Relaxed crystal structures

ZrTi2AuN (P4/mmm), relaxed in r2SCAN:
{"group": "P4/mmm", "cell": {"a": 4.127, "c": 4.469}, "sites": [["Au", "1a", 0, 0, 0], ["N", "1d", 0.5, 0.5, 0.5], ["Zr", "1c", 0.5, 0.5, 0], ["Ti", "2e", 0, 0.5, 0.5]]}

Ti3IrN (Pm-3m), relaxed in r2SCAN:
{"group": "Pm-3m", "cell": {"a": 4.067}, "sites": [["Ir", "1a", 0, 0, 0], ["N", "1b", 0.5, 0.5, 0.5], ["Ti", "3c", 0, 0.5, 0.5]]}

Ti6PtAlN2 (Fm-3m), relaxed in r2SCAN:
{"group": "Fm-3m", "cell": {"a": 8.193}, "sites": [["Al", "4a", 0, 0, 0], ["Pt", "4b", 0.5, 0.5, 0.5], ["N", "8c", 0.25, 0.25, 0.25], ["Ti", "24d", 0, 0.25, 0.25]]}

Ti6PtZnN2 (Fm-3m), relaxed in r2SCAN:
{"group": "Fm-3m", "cell": {"a": 8.168}, "sites": [["Zn", "4a", 0, 0, 0], ["Pt", "4b", 0.5, 0.5, 0.5], ["N", "8c", 0.25, 0.25, 0.25], ["Ti", "24d", 0, 0.25, 0.25]]}
